Relaxed crystal structures

BaMnFeAs2 (I-4m2), relaxed in PBEsol:
{"group": "I-4m2", "cell": {"a": 3.932, "c": 12.815}, "sites": [["Ba", "2a", 0, 0, 0], ["Fe", "2c", 0, 0.5, 0.25], ["Mn", "2d", 0, 0.5, 0.75], ["As", "4e", 0, 0, 0.3533]]}

BaV2As2 (I4/mmm), relaxed in PBEsol:
{"group": "I4/mmm", "cell": {"a": 3.835, "c": 13.841}, "sites": [["Ba", "2a", 0, 0, 0], ["V", "4d", 0, 0.5, 0.25], ["As", "4e", 0, 0, 0.3636]]}

BaTcCoAs2 (I-4m2), relaxed in PBEsol:
{"group": "I-4m2", "cell": {"a": 4.008, "c": 12.497}, "sites": [["Ba", "2a", 0, 0, 0], ["Co", "2c", 0, 0.5, 0.25], ["Tc", "2d", 0, 0.5, 0.75], ["As", "4e", 0, 0, 0.352]]}
